Relaxed structures: CaPt3Al2

In CaPt3Al2, a fraction x of the Pt atoms was replaced by Au. Every composition used one cell of 12 atoms with 6 of these sites, and the atoms and the lattice relaxed.

CaPt3Al2 (P6/mmm), relaxed in optB86b-vdW (VASP):
{"group": "P6/mmm", "cell": {"a": 5.597, "c": 3.916}, "sites": [["Al", "2c", "1/3", "2/3", 0], ["Ca", "1a", 0, 0, 0], ["Pt", "3g", 0, 0.5, 0.5]]}

CaPt3Al2 (P6/mmm), relaxed in MS-PBEl (VASP):
{"group": "P6/mmm", "cell": {"a": 5.572, "c": 3.922}, "sites": [["Al", "2c", "1/3", "2/3", 0], ["Ca", "1a", 0, 0, 0], ["Pt", "3g", 0, 0.5, 0.5]]}

CaPt3Al2 (P6/mmm), relaxed in r2SCAN+D3(BJ)-ATM (our DFT code):
{"group": "P6/mmm", "cell": {"a": 5.574, "c": 3.892}, "sites": [["Al", "2c", "1/3", "2/3", 0], ["Ca", "1a", 0, 0, 0], ["Pt", "3g", 0, 0.5, 0.5]]}

Ca2Pt5AuAl4 (Cmmm), relaxed in r2SCAN+D3(BJ)-ATM (our DFT code):
{"group": "Cmmm", "cell": {"a": 5.577, "b": 9.726, "c": 7.844}, "sites": [["Al", "8n", 0, 0.3279, 0.2525], ["Au", "2b", 0, 0.5, 0], ["Ca", "4k", 0, 0, 0.2602], ["Pt", "2c", 0, 0.5, 0.5], ["Pt", "4e", 0.25, 0.25, 0], ["Pt", "4f", 0.25, 0.25, 0.5]]}

Ca2Pt5AuAl4 (Cmmm), relaxed in HSE06 (our DFT code):
{"group": "Cmmm", "cell": {"a": 5.595, "b": 9.779, "c": 7.861}, "sites": [["Al", "8n", 0, 0.3273, 0.2528], ["Au", "2b", 0, 0.5, 0], ["Ca", "4k", 0, 0, 0.2607], ["Pt", "2c", 0, 0.5, 0.5], ["Pt", "4e", 0.25, 0.25, 0], ["Pt", "4f", 0.25, 0.25, 0.5]]}

Ca2Pt3Au3Al4 (Cmmm), unstable to distortion according to a learned potential, relaxed in PBEsol (our DFT code):
{"group": "Cmmm", "cell": {"a": 5.611, "b": 9.647, "c": 8.062}, "sites": [["Al", "8n", 0, 0.3333, 0.2525], ["Au", "2c", 0, 0.5, 0.5], ["Au", "4e", 0.25, 0.25, 0], ["Ca", "4k", 0, 0, 0.2618], ["Pt", "2b", 0, 0.5, 0], ["Pt", "4f", 0.25, 0.25, 0.5]]}

Ca2Pt3Au3Al4 (Cmmm), unstable to distortion according to a learned potential, relaxed in optB86b-vdW (VASP):
{"group": "Cmmm", "cell": {"a": 5.658, "b": 9.775, "c": 8.044}, "sites": [["Al", "8n", 0, 0.3335, 0.2527], ["Au", "2c", 0, 0.5, 0.5], ["Au", "4e", 0.25, 0.25, 0], ["Ca", "4k", 0, 0, 0.2607], ["Pt", "2b", 0, 0.5, 0], ["Pt", "4f", 0.25, 0.25, 0.5]]}

Ca2Pt3Au3Al4 (Cmmm), unstable to distortion according to a learned potential, relaxed in MS-PBEl (VASP):
{"group": "Cmmm", "cell": {"a": 5.643, "b": 9.726, "c": 8.044}, "sites": [["Al", "8n", 0, 0.3334, 0.2526], ["Au", "2c", 0, 0.5, 0.5], ["Au", "4e", 0.25, 0.25, 0], ["Ca", "4k", 0, 0, 0.26], ["Pt", "2b", 0, 0.5, 0], ["Pt", "4f", 0.25, 0.25, 0.5]]}

Ca2Pt3Au3Al4 (Cmmm), unstable to distortion according to a learned potential, relaxed in r2SCAN+D3(BJ)-ATM (our DFT code):
{"group": "Cmmm", "cell": {"a": 5.633, "b": 9.719, "c": 8.009}, "sites": [["Al", "8n", 0, 0.3335, 0.2472], ["Au", "2b", 0, 0.5, 0], ["Au", "4f", 0.25, 0.25, 0.5], ["Ca", "4k", 0, 0, 0.2395], ["Pt", "2c", 0, 0.5, 0.5], ["Pt", "4e", 0.25, 0.25, 0]]}

Ca2Pt3Au3Al4 (Cmmm), unstable to distortion according to a learned potential, relaxed in HSE06 (our DFT code):
{"group": "Cmmm", "cell": {"a": 5.663, "b": 9.788, "c": 8.021}, "sites": [["Al", "8n", 0, 0.3335, 0.2533], ["Au", "2c", 0, 0.5, 0.5], ["Au", "4e", 0.25, 0.25, 0], ["Ca", "4k", 0, 0, 0.2607], ["Pt", "2b", 0, 0.5, 0], ["Pt", "4f", 0.25, 0.25, 0.5]]}

Ca2PtAu5Al4 (Cmmm), unstable to distortion according to a learned potential, relaxed in PBEsol (our DFT code):
{"group": "Cmmm", "cell": {"a": 5.721, "b": 9.582, "c": 8.231}, "sites": [["Al", "8n", 0, 0.3384, 0.247], ["Au", "2c", 0, 0.5, 0.5], ["Au", "4e", 0.25, 0.25, 0], ["Au", "4f", 0.25, 0.25, 0.5], ["Ca", "4k", 0, 0, 0.2401], ["Pt", "2b", 0, 0.5, 0]]}

Ca2PtAu5Al4 (Cmmm), unstable to distortion according to a learned potential, relaxed in r2SCAN+D3(BJ)-ATM (our DFT code):
{"group": "Cmmm", "cell": {"a": 5.752, "b": 9.614, "c": 8.2}, "sites": [["Al", "8n", 0, 0.3388, 0.2468], ["Au", "2c", 0, 0.5, 0.5], ["Au", "4e", 0.25, 0.25, 0], ["Au", "4f", 0.25, 0.25, 0.5], ["Ca", "4k", 0, 0, 0.2409], ["Pt", "2b", 0, 0.5, 0]]}

Ca2PtAu5Al4 (Cmmm), unstable to distortion according to a learned potential, relaxed in HSE06 (our DFT code):
{"group": "Cmmm", "cell": {"a": 5.789, "b": 9.633, "c": 8.266}, "sites": [["Al", "8n", 0, 0.3398, 0.2538], ["Au", "2b", 0, 0.5, 0], ["Au", "4e", 0.25, 0.25, 0], ["Au", "4f", 0.25, 0.25, 0.5], ["Ca", "4k", 0, 0, 0.2596], ["Pt", "2c", 0, 0.5, 0.5]]}

CaAu3Al2 (P6/mmm), relaxed in r2SCAN (our DFT code):
{"group": "P6/mmm", "cell": {"a": 5.725, "c": 4.107}, "sites": [["Al", "2c", "1/3", "2/3", 0], ["Au", "3g", 0, 0.5, 0.5], ["Ca", "1a", 0, 0, 0]]}

CaAu3Al2 (P6/mmm), relaxed in PBEsol (our DFT code):
{"group": "P6/mmm", "cell": {"a": 5.681, "c": 4.108}, "sites": [["Al", "2c", "1/3", "2/3", 0], ["Au", "3g", 0, 0.5, 0.5], ["Ca", "1a", 0, 0, 0]]}

CaAu3Al2 (P6/mmm), relaxed in optB86b-vdW (VASP):
{"group": "P6/mmm", "cell": {"a": 5.728, "c": 4.118}, "sites": [["Al", "2c", "1/3", "2/3", 0], ["Au", "3g", 0, 0.5, 0.5], ["Ca", "1a", 0, 0, 0]]}

CaAu3Al2 (P6/mmm), relaxed in MS-PBEl (VASP):
{"group": "P6/mmm", "cell": {"a": 5.72, "c": 4.103}, "sites": [["Al", "2c", "1/3", "2/3", 0], ["Au", "3g", 0, 0.5, 0.5], ["Ca", "1a", 0, 0, 0]]}

CaAu3Al2 (P6/mmm), relaxed in r2SCAN+D3(BJ)-ATM (our DFT code):
{"group": "P6/mmm", "cell": {"a": 5.698, "c": 4.102}, "sites": [["Al", "2c", "1/3", "2/3", 0], ["Au", "3g", 0, 0.5, 0.5], ["Ca", "1a", 0, 0, 0]]}

CaAu3Al2 (P6/mmm), relaxed in HSE06 (our DFT code):
{"group": "P6/mmm", "cell": {"a": 5.733, "c": 4.127}, "sites": [["Al", "2c", "1/3", "2/3", 0], ["Au", "3g", 0, 0.5, 0.5], ["Ca", "1a", 0, 0, 0]]}
